Relaxed structures from a DFT study of NH3 adsorbed on Rh(111) precovered with 1.3 acac per nm²

They can include metastable forms and reference structures, such as a clean host or a free molecule. Learned potentials proposed many of the starting structures, and made any amorphous part.

A slab (C10H17NO4Rh100), relaxed in rev-vdW-DF2 with the first 50 atoms held:
132
Lattice="13.4753 0 0 -6.7377 11.67 0 0 0 25" pbc="T T F"
Rh 0 1.556 6
Rh 2.695 1.556 6
Rh 5.39 1.556 6
Rh 8.085 1.556 6
Rh 10.78 1.556 6
Rh -1.347 3.89 6
Rh 1.348 3.89 6
Rh 4.043 3.89 6
Rh 6.738 3.89 6
Rh 9.433 3.89 6
Rh -2.695 6.224 6
Rh 0 6.224 6
Rh 2.695 6.224 6
Rh 5.39 6.224 6
Rh 8.085 6.224 6
Rh -4.043 8.558 6
Rh -1.347 8.558 6
Rh 1.348 8.558 6
Rh 4.043 8.558 6
Rh 6.738 8.558 6
Rh -5.39 10.892 6
Rh -2.695 10.892 6
Rh 0 10.892 6
Rh 2.695 10.892 6
Rh 5.39 10.892 6
Rh 1.348 0.778 8.2
Rh 4.043 0.778 8.2
Rh 6.738 0.778 8.2
Rh 9.433 0.778 8.2
Rh 12.128 0.778 8.2
Rh 0 3.112 8.2
Rh 2.695 3.112 8.2
Rh 5.39 3.112 8.2
Rh 8.085 3.112 8.2
Rh 10.78 3.112 8.2
Rh -1.347 5.446 8.2
Rh 1.348 5.446 8.2
Rh 4.043 5.446 8.2
Rh 6.738 5.446 8.2
Rh 9.433 5.446 8.2
Rh -2.695 7.78 8.2
Rh 0 7.78 8.2
Rh 2.695 7.78 8.2
Rh 5.39 7.78 8.2
Rh 8.085 7.78 8.2
Rh -4.043 10.114 8.2
Rh -1.347 10.114 8.2
Rh 1.348 10.114 8.2
Rh 4.043 10.114 8.2
Rh 6.738 10.114 8.2
Rh 8.079 0.003 10.348
Rh -5.382 9.333 10.336
Rh 2.693 9.333 10.349
Rh 10.784 0.012 10.387
Rh 1.342 2.325 10.353
Rh 4.04 2.331 10.354
Rh 6.736 2.336 10.354
Rh 9.436 2.342 10.369
Rh 12.111 2.323 10.36
Rh -2.692 4.667 10.36
Rh -0.004 4.663 10.353
Rh 2.693 4.67 10.356
Rh 5.4 4.676 10.36
Rh 8.111 4.657 10.392
Rh -4.03 6.985 10.384
Rh -1.351 7.011 10.373
Rh 1.317 6.985 10.399
Rh 4.04 7.002 10.356
Rh 6.749 7.018 10.391
Rh -2.693 9.339 10.366
Rh -0.015 9.33 10.373
Rh 5.399 9.339 10.391
Rh -4.05 11.658 10.395
Rh -1.368 11.663 10.377
Rh 6.732 11.661 10.384
Rh 0.022 1.584 12.507
Rh 2.707 1.581 12.527
Rh 5.384 1.584 12.526
Rh 8.054 1.557 12.51
Rh -1.314 3.87 12.543
Rh 1.377 3.888 12.519
Rh 4.053 3.905 12.531
Rh 6.725 3.89 12.533
Rh 2.694 6.221 12.532
Rh 5.388 6.232 12.534
Rh 8.078 6.209 12.521
Rh -2.69 6.277 12.542
Rh 4.026 8.539 12.521
Rh -4.029 8.555 12.543
Rh 1.373 8.569 12.524
Rh -5.412 10.908 12.541
Rh 0.02 10.926 12.506
Rh 2.67 10.877 12.507
Rh 10.777 1.564 12.566
Rh -0.006 6.225 12.605
Rh -1.325 8.61 12.584
Rh 6.778 8.559 12.602
Rh 5.349 10.898 12.602
Rh 9.445 3.888 12.731
Rh -2.7 10.902 12.711
O -1.477 5.904 14.255
O 7.764 9.718 14.31
C -1.666 4.55 14.494
C -4.428 9.204 14.5
O 10.599 1.835 14.613
O -1.46 8.933 14.606
C 10.356 4.234 14.666
C -3.436 10.314 14.664
N 5.269 10.944 14.722
C 9.845 2.906 14.828
C -2.027 10.098 14.839
H 11.665 0.19 15.044
H 9.769 5.038 15.13
H 4.629 10.218 15.057
H 6.216 10.736 15.068
H -3.847 11.222 15.127
H 8.022 1.816 15.202
H 0.34 4.25 15.235
H 8.348 7.298 15.235
H -0.184 11.137 15.24
C -0.693 3.987 15.508
H -3.382 7.621 15.532
C -4.386 8.068 15.501
C 8.587 2.664 15.624
H -0.785 2.895 15.569
C -1.207 11.073 15.646
H 5.082 0.405 15.667
H 7.938 3.549 15.652
H -0.912 4.423 16.5
H -4.637 8.459 16.506
H 8.875 2.393 16.656
H -1.131 10.688 16.678

A slab (C10H17NO4Rh100), relaxed in rev-vdW-DF2 with the first 50 atoms held:
132
Lattice="13.4753 0 0 -6.7377 11.67 0 0 0 25" pbc="T T F"
Rh 0 1.556 6
Rh 2.695 1.556 6
Rh 5.39 1.556 6
Rh 8.085 1.556 6
Rh 10.78 1.556 6
Rh -1.347 3.89 6
Rh 1.348 3.89 6
Rh 4.043 3.89 6
Rh 6.738 3.89 6
Rh 9.433 3.89 6
Rh -2.695 6.224 6
Rh 0 6.224 6
Rh 2.695 6.224 6
Rh 5.39 6.224 6
Rh 8.085 6.224 6
Rh -4.043 8.558 6
Rh -1.347 8.558 6
Rh 1.348 8.558 6
Rh 4.043 8.558 6
Rh 6.738 8.558 6
Rh -5.39 10.892 6
Rh -2.695 10.892 6
Rh 0 10.892 6
Rh 2.695 10.892 6
Rh 5.39 10.892 6
Rh 1.348 0.778 8.2
Rh 4.043 0.778 8.2
Rh 6.738 0.778 8.2
Rh 9.433 0.778 8.2
Rh 12.128 0.778 8.2
Rh 0 3.112 8.2
Rh 2.695 3.112 8.2
Rh 5.39 3.112 8.2
Rh 8.085 3.112 8.2
Rh 10.78 3.112 8.2
Rh -1.347 5.446 8.2
Rh 1.348 5.446 8.2
Rh 4.043 5.446 8.2
Rh 6.738 5.446 8.2
Rh 9.433 5.446 8.2
Rh -2.695 7.78 8.2
Rh 0 7.78 8.2
Rh 2.695 7.78 8.2
Rh 5.39 7.78 8.2
Rh 8.085 7.78 8.2
Rh -4.043 10.114 8.2
Rh -1.347 10.114 8.2
Rh 1.348 10.114 8.2
Rh 4.043 10.114 8.2
Rh 6.738 10.114 8.2
Rh -1.355 7 10.349
Rh 4.046 7 10.349
Rh 2.702 0.003 10.351
Rh 5.398 0.002 10.37
Rh 1.355 2.335 10.355
Rh 4.073 2.319 10.39
Rh 6.742 2.339 10.362
Rh 9.424 2.331 10.353
Rh 12.123 2.334 10.354
Rh -0.006 4.666 10.353
Rh 2.705 4.662 10.356
Rh 5.414 4.676 10.423
Rh 8.085 4.692 10.389
Rh 10.746 4.651 10.397
Rh 1.346 7.012 10.373
Rh 6.742 7.009 10.358
Rh 9.425 7.005 10.373
Rh -5.372 9.329 10.364
Rh -2.702 9.331 10.383
Rh 0.008 9.344 10.393
Rh 2.713 9.315 10.417
Rh 5.394 9.338 10.352
Rh -6.733 11.669 10.351
Rh 1.338 11.653 10.365
Rh 4.035 11.663 10.351
Rh 8.114 1.534 12.545
Rh 0.004 1.566 12.526
Rh 2.682 1.564 12.53
Rh 10.801 1.556 12.52
Rh -1.353 3.883 12.527
Rh 1.335 3.88 12.526
Rh 4.023 3.876 12.527
Rh -2.672 6.218 12.515
Rh -0.016 6.205 12.519
Rh 2.652 6.189 12.509
Rh -1.357 8.538 12.509
Rh 6.736 8.61 12.537
Rh -5.398 10.924 12.517
Rh -2.719 10.907 12.509
Rh 2.729 10.902 12.516
Rh 5.391 10.927 12.514
Rh 9.415 3.889 12.602
Rh 6.735 3.954 12.561
Rh 5.315 6.206 12.551
Rh 1.34 8.536 12.627
Rh 4.058 8.546 12.602
Rh -4.04 8.592 12.595
Rh 0.007 10.891 12.563
Rh 5.399 1.545 12.724
Rh 8.082 6.286 12.685
O 7.93 3.545 14.281
O 5.049 7.463 14.271
C 7.746 2.185 14.501
C 6.329 7.968 14.489
C 7.33 6.866 14.642
O -4.186 8.273 14.62
O -0.173 11.14 14.616
C 6.293 1.862 14.672
C 5.796 0.528 14.834
C 8.732 7.1 14.842
N 1.295 8.629 14.757
H 0.764 9.467 15.041
H 5.701 2.661 15.137
H 6.932 5.939 15.078
H 0.843 7.792 15.135
H 2.252 8.68 15.12
H 9.755 1.89 15.24
H -2.895 6.067 15.239
H 5.627 9.875 15.225
H -2.746 11.068 15.198
C 8.722 1.62 15.512
C 6.357 9.097 15.497
H 7.358 9.546 15.548
C 4.534 0.265 15.615
H 8.636 0.527 15.564
H 3.867 1.137 15.633
C 9.557 6.128 15.646
H 9.11 5.126 15.665
H 8.5 2.045 16.509
H 6.092 8.698 16.494
H 4.818 0.006 16.651
H 9.633 6.517 16.677

A slab (C10H17NO4Rh100), relaxed in rev-vdW-DF2 with the first 50 atoms held:
132
Lattice="13.4753 0 0 -6.7377 11.67 0 0 0 25" pbc="T T F"
Rh 0 1.556 6
Rh 2.695 1.556 6
Rh 5.39 1.556 6
Rh 8.085 1.556 6
Rh 10.78 1.556 6
Rh -1.347 3.89 6
Rh 1.348 3.89 6
Rh 4.043 3.89 6
Rh 6.738 3.89 6
Rh 9.433 3.89 6
Rh -2.695 6.224 6
Rh 0 6.224 6
Rh 2.695 6.224 6
Rh 5.39 6.224 6
Rh 8.085 6.224 6
Rh -4.043 8.558 6
Rh -1.347 8.558 6
Rh 1.348 8.558 6
Rh 4.043 8.558 6
Rh 6.738 8.558 6
Rh -5.39 10.892 6
Rh -2.695 10.892 6
Rh 0 10.892 6
Rh 2.695 10.892 6
Rh 5.39 10.892 6
Rh 1.348 0.778 8.2
Rh 4.043 0.778 8.2
Rh 6.738 0.778 8.2
Rh 9.433 0.778 8.2
Rh 12.128 0.778 8.2
Rh 0 3.112 8.2
Rh 2.695 3.112 8.2
Rh 5.39 3.112 8.2
Rh 8.085 3.112 8.2
Rh 10.78 3.112 8.2
Rh -1.347 5.446 8.2
Rh 1.348 5.446 8.2
Rh 4.043 5.446 8.2
Rh 6.738 5.446 8.2
Rh 9.433 5.446 8.2
Rh -2.695 7.78 8.2
Rh 0 7.78 8.2
Rh 2.695 7.78 8.2
Rh 5.39 7.78 8.2
Rh 8.085 7.78 8.2
Rh -4.043 10.114 8.2
Rh -1.347 10.114 8.2
Rh 1.348 10.114 8.2
Rh 4.043 10.114 8.2
Rh 6.738 10.114 8.2
Rh 4.044 2.338 10.349
Rh 6.743 2.334 10.35
Rh -1.352 6.997 10.346
Rh -4.043 11.666 10.35
Rh 10.782 0.005 10.409
Rh 1.342 2.333 10.35
Rh 9.437 2.337 10.37
Rh 12.11 2.317 10.367
Rh -0.005 4.663 10.353
Rh 2.692 4.674 10.354
Rh 5.401 4.675 10.355
Rh 8.108 4.668 10.42
Rh 10.782 4.66 10.358
Rh 1.319 6.992 10.397
Rh 4.04 7.006 10.352
Rh 6.751 7.004 10.378
Rh 9.429 6.974 10.397
Rh -2.7 9.329 10.354
Rh 0 9.339 10.35
Rh 2.701 9.347 10.376
Rh 5.412 9.322 10.389
Rh 8.087 9.326 10.357
Rh -6.725 11.653 10.388
Rh -1.375 11.657 10.396
Rh 1.356 11.667 10.372
Rh 0.011 1.58 12.515
Rh 2.705 1.615 12.512
Rh 5.385 1.579 12.525
Rh 8.047 1.558 12.504
Rh -1.316 3.879 12.545
Rh 1.371 3.897 12.514
Rh 4.048 3.905 12.527
Rh 6.715 3.881 12.524
Rh 2.687 6.227 12.528
Rh 5.357 6.217 12.516
Rh -2.666 6.299 12.533
Rh 4.041 8.547 12.521
Rh -4.028 8.57 12.533
Rh -1.316 8.605 12.507
Rh 1.351 8.565 12.526
Rh -0.018 10.901 12.523
Rh 5.41 10.887 12.519
Rh 10.791 1.565 12.595
Rh -0.008 6.238 12.613
Rh 8.092 6.226 12.581
Rh -2.713 10.919 12.608
Rh 2.683 10.873 12.632
Rh -5.387 10.975 12.559
Rh 9.448 3.881 12.705
Rh 6.746 8.563 12.735
O -1.442 5.93 14.26
O -4.168 10.598 14.259
C -1.669 4.575 14.489
C -4.356 9.237 14.49
O 10.484 1.893 14.634
C 10.345 4.308 14.635
O 7.899 6.519 14.612
C 7.666 8.922 14.665
C 9.768 3.008 14.8
C 7.154 7.592 14.829
N 2.711 10.949 14.755
H 9.801 0.227 15.001
H 9.761 5.145 15.042
H 7.085 9.729 15.131
H 3.332 10.228 15.131
H 1.771 10.807 15.136
H 7.867 2.046 15.184
H 0.32 4.197 15.243
H 5.326 6.511 15.221
H -2.342 8.911 15.201
C -0.724 3.972 15.506
C -3.376 8.668 15.492
H -0.859 2.883 15.56
C 8.492 2.858 15.593
H 7.905 3.787 15.592
C 5.905 7.35 15.64
H -3.478 7.578 15.563
H 5.264 8.241 15.684
H -0.936 4.41 16.499
H -3.573 9.116 16.484
H 8.753 2.599 16.635
H 6.206 7.071 16.666

A slab (C10H17NO4Rh100), relaxed in rev-vdW-DF2 with the first 50 atoms held:
132
Lattice="13.4753 0 0 -6.7377 11.67 0 0 0 25" pbc="T T F"
Rh 0 1.556 6
Rh 2.695 1.556 6
Rh 5.39 1.556 6
Rh 8.085 1.556 6
Rh 10.78 1.556 6
Rh -1.347 3.89 6
Rh 1.348 3.89 6
Rh 4.043 3.89 6
Rh 6.738 3.89 6
Rh 9.433 3.89 6
Rh -2.695 6.224 6
Rh 0 6.224 6
Rh 2.695 6.224 6
Rh 5.39 6.224 6
Rh 8.085 6.224 6
Rh -4.043 8.558 6
Rh -1.347 8.558 6
Rh 1.348 8.558 6
Rh 4.043 8.558 6
Rh 6.738 8.558 6
Rh -5.39 10.892 6
Rh -2.695 10.892 6
Rh 0 10.892 6
Rh 2.695 10.892 6
Rh 5.39 10.892 6
Rh 1.348 0.778 8.2
Rh 4.043 0.778 8.2
Rh 6.738 0.778 8.2
Rh 9.433 0.778 8.2
Rh 12.128 0.778 8.2
Rh 0 3.112 8.2
Rh 2.695 3.112 8.2
Rh 5.39 3.112 8.2
Rh 8.085 3.112 8.2
Rh 10.78 3.112 8.2
Rh -1.347 5.446 8.2
Rh 1.348 5.446 8.2
Rh 4.043 5.446 8.2
Rh 6.738 5.446 8.2
Rh 9.433 5.446 8.2
Rh -2.695 7.78 8.2
Rh 0 7.78 8.2
Rh 2.695 7.78 8.2
Rh 5.39 7.78 8.2
Rh 8.085 7.78 8.2
Rh -4.043 10.114 8.2
Rh -1.347 10.114 8.2
Rh 1.348 10.114 8.2
Rh 4.043 10.114 8.2
Rh 6.738 10.114 8.2
Rh -4.044 7.007 10.347
Rh -1.348 7.001 10.348
Rh 4.045 7.002 10.348
Rh 2.684 -0.001 10.381
Rh 5.396 0.007 10.37
Rh 1.352 2.33 10.355
Rh 4.07 2.319 10.391
Rh 6.74 2.333 10.362
Rh 9.43 2.321 10.355
Rh 12.124 2.329 10.354
Rh 10.75 4.648 10.397
Rh -0.006 4.664 10.352
Rh 2.706 4.661 10.354
Rh 5.407 4.687 10.434
Rh 8.082 4.663 10.353
Rh 1.346 7.012 10.374
Rh 6.739 7.009 10.355
Rh -2.69 9.345 10.35
Rh 0.009 9.348 10.394
Rh 2.707 9.325 10.404
Rh 5.394 9.338 10.358
Rh -5.392 9.359 10.367
Rh 1.345 11.654 10.367
Rh 4.063 11.652 10.387
Rh 6.734 11.664 10.374
Rh 8.112 1.543 12.549
Rh 0.004 1.593 12.517
Rh 2.695 1.575 12.525
Rh 10.8 1.56 12.519
Rh -1.357 3.89 12.529
Rh 1.338 3.885 12.526
Rh 4.027 3.887 12.531
Rh -2.692 6.233 12.526
Rh -0.021 6.205 12.517
Rh 2.657 6.183 12.507
Rh 8.111 6.258 12.504
Rh -4.028 8.55 12.512
Rh -1.372 8.534 12.514
Rh 3.995 8.525 12.543
Rh 6.758 8.552 12.544
Rh -2.704 10.879 12.507
Rh 2.715 10.904 12.511
Rh 9.418 3.895 12.61
Rh 6.739 3.972 12.562
Rh 5.359 6.251 12.606
Rh 1.328 8.54 12.622
Rh -5.374 10.894 12.591
Rh 0.003 10.895 12.571
Rh 5.402 1.553 12.724
Rh 5.4 10.894 12.723
O 7.943 3.577 14.27
O 4.897 7.701 14.282
C 7.749 2.22 14.5
C 5.995 8.532 14.497
O -5.708 10.933 14.619
O -0.176 11.173 14.616
C 6.296 1.9 14.666
C 5.562 9.955 14.665
C 5.79 0.568 14.818
N 1.28 8.617 14.754
C 6.476 11.047 14.849
H 0.807 9.486 15.046
H 5.703 2.704 15.123
H 0.762 7.812 15.116
H 2.235 8.586 15.125
H 4.578 10.076 15.141
H -0.239 1.501 15.233
H 9.749 1.948 15.249
H 7.252 6.933 15.228
H -2.78 11.137 15.151
C 8.721 1.658 15.516
C 6.978 7.964 15.499
H 7.885 8.582 15.544
C 4.517 0.313 15.585
H 8.646 0.564 15.56
H 3.863 1.195 15.607
C 12.805 0.581 15.66
H 11.715 0.687 15.724
H 8.488 2.076 16.514
H 6.506 7.946 16.499
H 4.784 0.035 16.621
H -0.257 0.462 16.678
